Relaxed structures from a DFT study of a free-standing 0.69 nm thick (100) film of Co (Fm-3m); 4 atomic layers

They can include metastable forms, forms that only their symmetry keeps from distorting, and reference structures, such as a clean host or a free molecule. Many lattices were held, and may come from another functional.

A film (4 Co atoms, net moment 6.8 μB), relaxed in PBEsol:
4
Lattice="2.4482 0 0 0 2.4482 0 0 0 20.2" pbc="T T F"
Co 1.224 1.224 7.559
Co 0 0 9.214
Co 1.224 1.224 10.986
Co 0 0 12.641
